Relaxed surfaces of WInO4 (C2/m)

Miller indices refer to the conventional cell with roughly a = 9.6 Å, b = 6.1 Å, c = 4.8 Å, beta = 91.0°. A slab's termination, or an adsorbate's site, needn't be the most stable one. Unless it was free, the lattice is the bulk crystal's, which may come from another functional.

A (20-1) slab (16 In, 64 O and 16 W atoms), relaxed in r2SCAN+U:
96
Lattice="7.389 0 0 -2.391 11.0788 0 0 0 28.1846" pbc="T T F"
O 1.042 2.048 6.86
O 3.541 7.588 6.86
O 2.179 5.073 7.174
O 4.678 10.613 7.174
W 0.38 0.943 8.159
O 5.947 1.69 8.25
W 2.879 6.482 8.159
O 1.057 7.229 8.25
O 2.148 0.015 8.252
O 3.324 2.728 8.267
W 1.535 3.502 8.33
O -0.218 4.294 8.267
O 4.647 5.554 8.252
O -1.566 8.268 8.267
W 4.034 9.041 8.33
O 2.281 9.834 8.267
In 4.086 0.768 8.409
In -0.804 6.308 8.409
In 5.183 3.606 8.725
In 0.293 9.146 8.725
O 2.282 4.942 9.565
O 4.781 10.482 9.565
O 0.906 2.056 9.706
O 3.405 7.595 9.706
O 4.064 0.742 10.535
O -0.826 6.282 10.535
O 5.269 3.529 10.787
O 0.379 9.068 10.787
In 2.306 4.865 11.634
In 4.805 10.404 11.634
O 1.732 0.192 11.923
O 6.358 1.292 11.918
In 0.895 2.159 11.935
O 2.915 2.844 11.898
O 0.281 4.176 11.889
O 4.231 5.732 11.923
O 1.468 6.831 11.918
In 3.394 7.698 11.935
O 5.414 8.384 11.898
O 2.78 9.716 11.889
W 4.61 1.998 12.007
W 5.983 5.037 12.006
W -0.28 7.537 12.007
W 1.093 10.576 12.006
O 5.324 3.502 13.207
O 0.434 9.042 13.207
O 4.027 0.756 13.457
O -0.863 6.296 13.457
O 2.249 4.882 13.855
O 4.748 10.422 13.855
O 0.952 2.137 14.105
O 3.451 7.676 14.105
W 0.293 0.602 15.306
W 1.666 3.641 15.305
W 2.792 6.141 15.306
W 4.165 9.181 15.305
O 5.995 1.462 15.423
O 3.361 2.795 15.414
In 5.381 3.48 15.377
O -0.082 4.347 15.394
O 4.544 5.446 15.389
O 1.105 7.002 15.423
O -1.529 8.334 15.414
In 0.491 9.02 15.377
O 2.417 9.887 15.394
O -0.346 10.986 15.389
In 3.97 0.774 15.678
In -0.92 6.314 15.678
O 1.007 2.11 16.524
O 3.506 7.649 16.524
O 2.212 4.897 16.777
O 4.711 10.436 16.777
O 5.37 3.583 17.606
O 0.48 9.122 17.606
O 3.994 0.697 17.747
O -0.896 6.236 17.747
In 1.093 2.033 18.586
In 3.592 7.572 18.586
In 2.189 4.87 18.903
In 4.688 10.41 18.903
O 6.494 1.345 19.045
W 4.74 2.137 18.982
O 2.952 2.911 19.044
O 1.604 6.884 19.045
W -0.149 7.677 18.982
O 5.451 8.45 19.044
O 1.629 0.085 19.06
O 0.329 3.949 19.062
O 4.128 5.624 19.06
O 2.828 9.488 19.062
W 5.896 4.696 19.152
W 1.006 10.236 19.152
O 4.097 0.566 20.138
O -0.793 6.105 20.138
O 5.234 3.591 20.452
O 0.344 9.13 20.452

A (31-1) slab (10 In, 40 O and 10 W atoms), relaxed in r2SCAN+U:
60
Lattice="7.389 0 0 0.5767 7.7633 0 0 0 26.8878" pbc="T T F"
O 3.373 4.17 7.233
O 3.241 1.64 8.002
In 6.085 4.187 7.967
O 0.831 2.861 8.344
W 2.462 3.683 8.614
O 5.628 1.826 9.173
O 5.117 7.051 9.191
O 1.991 5.242 9.308
W 3.98 0.978 9.46
In 0.181 1.308 9.642
O 2.12 0.504 10.018
O 3.399 3.014 10.123
O 6.371 4.75 10.489
O 7.476 7.227 10.509
W 5.843 6.404 11.114
In 2.044 6.571 11.075
O 4.038 5.811 11.303
O 4.56 0.482 11.433
O 0.302 2.111 11.57
O 1.338 4.698 11.932
In 3.385 3.972 12.09
W 7.155 3.783 12.384
O 5.359 3.274 12.535
O 6.435 5.902 12.771
O 2.6 2.234 12.982
O 2.082 7.477 12.998
In 4.508 1.512 13.534
W 0.871 1.57 13.484
O 6.525 0.845 13.764
O 3.414 4.88 14.006
O 0.291 3.349 14.205
O 4.5 7.456 14.395
W 2.796 6.645 14.764
In 6.499 6.876 14.875
O 1.052 6.049 15.111
O 1.561 0.866 15.163
O 4.564 2.538 15.395
O 5.724 5.038 15.494
W 3.923 4.383 15.893
O 2.219 3.641 16.188
In 7.587 4.358 16.229
O 3.42 6.112 16.645
O 7.024 2.441 16.844
O 6.6 7.605 16.832
In 1.638 1.786 17.205
W 5.28 1.785 17.219
O 4.6 3.719 17.542
O 3.58 1.064 17.676
O 7.608 5.233 18.13
O 0.996 0.041 18.174
In 3.463 6.992 18.574
W 7.058 7.337 18.742
O 1.671 3.108 18.885
O 5.403 6.548 19.088
O 6.045 1.263 19.191
W 1.236 4.651 19.693
O 2.91 5.412 19.864
In 5.007 4.095 19.996
O 7.857 6.553 20.161
O 0.561 4.079 21.156

A (310) slab (16 In, 64 O and 16 W atoms), relaxed in r2SCAN+U:
96
Lattice="9.7307 0 0 0.1943 10.3266 0 0 0 27.0853" pbc="T T F"
O 4.615 3.055 6.979
O 9.478 3.057 6.979
In 2.321 8.394 8.355
In 7.187 8.394 8.356
O 3.613 1.39 8.677
O 8.478 1.391 8.677
W 4.665 3.315 8.661
W 9.529 3.314 8.661
O 0.721 4.841 8.694
O 5.587 4.842 8.692
O 1.131 10.106 8.72
O 5.997 10.106 8.72
O 3.148 3.961 9.547
O 8.012 3.961 9.547
W 4.528 0.399 9.828
W 9.394 0.399 9.828
In 2.179 5.838 9.812
In 7.044 5.838 9.812
O 0.788 2.247 9.906
O 5.654 2.247 9.906
O 3.75 9.152 9.988
O 8.615 9.152 9.989
O 1.048 7.563 10.124
O 5.913 7.563 10.124
O 3.385 1.288 11.25
O 8.25 1.288 11.25
O 3.728 6.36 11.21
O 8.594 6.36 11.21
In 2.333 3.087 11.4
In 7.198 3.087 11.401
O 1.246 4.906 11.549
O 6.111 4.906 11.549
W 4.797 8.009 11.543
W 9.663 8.009 11.543
O 0.797 9.862 11.478
O 5.662 9.861 11.478
In 2.218 0.274 12.621
In 7.083 0.274 12.621
O 3.449 8.754 12.623
O 8.315 8.755 12.624
O 3.888 3.785 12.768
O 8.753 3.785 12.768
W 4.789 5.589 12.761
W 9.654 5.589 12.761
O 1.212 2.149 12.994
O 6.077 2.149 12.993
O 1.019 7.304 12.97
O 5.885 7.304 12.97
O 3.536 6.171 14.042
O 8.401 6.171 14.042
O 3.728 1.016 14.066
O 8.594 1.016 14.066
W 4.824 2.731 14.274
W 9.69 2.731 14.274
O 0.86 4.535 14.268
O 5.725 4.535 14.268
In 2.529 8.045 14.414
In 7.395 8.046 14.415
O 1.492 9.892 14.412
O 6.357 9.892 14.412
W 4.815 0.311 15.493
W 9.681 0.311 15.492
O 3.501 3.413 15.487
O 8.367 3.413 15.487
In 2.415 5.232 15.635
In 7.28 5.232 15.635
O 4.144 8.784 15.558
O 9.01 8.785 15.558
O 1.019 1.96 15.826
O 5.884 1.96 15.826
O 1.362 7.031 15.786
O 6.228 7.031 15.786
O 3.7 0.756 16.912
O 8.565 0.756 16.912
O 1.192 9.494 17.048
O 6.058 9.494 17.047
O 3.959 6.073 17.129
O 8.824 6.072 17.129
In 2.569 2.482 17.223
In 7.434 2.482 17.223
W 0.22 7.921 17.207
W 5.085 7.921 17.207
O 1.6 4.359 17.489
O 6.465 4.359 17.488
O 4.026 3.479 18.342
O 8.891 3.478 18.343
O 3.811 8.54 18.316
O 8.676 8.54 18.315
W 4.948 5.005 18.375
W 9.813 5.005 18.375
O 1.134 6.929 18.359
O 6 6.929 18.358
In 2.621 10.252 18.681
In 7.486 10.253 18.68
O 0.132 5.264 20.056
O 4.999 5.262 20.056
